Relaxed surfaces of CdZr3Se3S4 (R-3)

Miller indices refer to the conventional cell with roughly a = 9.8 Å, c = 19.8 Å. A slab's termination, or an adsorbate's site, needn't be the most stable one. Unless it was free, the lattice is the bulk crystal's, which may come from another functional.

A (0001) slab (4 Cd, 16 S, 12 Se and 12 Zr atoms), relaxed in r2SCAN+rVV10:
44
Lattice="10.0142 0 0 -5.0071 8.6726 0 0 0 26.1366" pbc="T T F"
Se 7.679 0.505 8.1
Se 1.605 1.769 8.1
Se 5.737 6.398 8.1
S 5.007 2.891 8.42
S -1.399 4.08 8.419
S 2.174 5.421 8.419
S -0.774 7.845 8.419
Cd 0 0 9.313
Zr 0.778 3.678 9.7
Zr -2.211 6.16 9.7
Zr 1.433 7.507 9.7
Zr 3.607 1.272 9.816
Zr 7.109 2.488 9.816
Zr 4.305 4.913 9.816
S 0 5.782 11.113
S 5.783 0.824 11.203
S 2.829 3.253 11.203
S 6.409 4.596 11.203
Se -0.754 2.269 11.434
Se 3.419 6.885 11.434
Se -2.665 8.191 11.434
Cd 0 0 12.547
Cd 0 5.782 13.589
Se 0.754 3.513 14.702
Se -2.342 6.263 14.702
Se 1.588 7.569 14.702
S 3.605 1.185 14.934
S 7.185 2.529 14.934
S 4.231 4.958 14.934
S 0 0 15.024
Zr 5.709 0.869 16.321
Zr 2.905 3.294 16.321
Zr 6.407 4.51 16.321
Zr -0.778 2.103 16.436
Zr 3.574 6.947 16.436
Zr -2.797 8.295 16.436
Cd 0 5.782 16.824
S 7.84 0.361 17.718
S 1.399 1.702 17.718
S 5.007 2.891 17.716
S 5.781 6.61 17.718
Se -1.605 4.012 18.037
Se 2.335 5.276 18.037
Se -0.73 8.056 18.037
